Relaxed crystal structures

InAlN2 (Pna21), relaxed in HSEsol:
{"group": "Pna2_1", "cell": {"a": 5.675, "b": 6.59, "c": 5.315}, "sites": [["In", "4a", 0.0909, 0.1235, 0], ["Al", "4a", 0.0764, 0.6256, 0.0025], ["N", "4a", 0.0605, 0.6045, 0.3557], ["N", "4a", 0.1032, 0.1457, 0.4047]]}
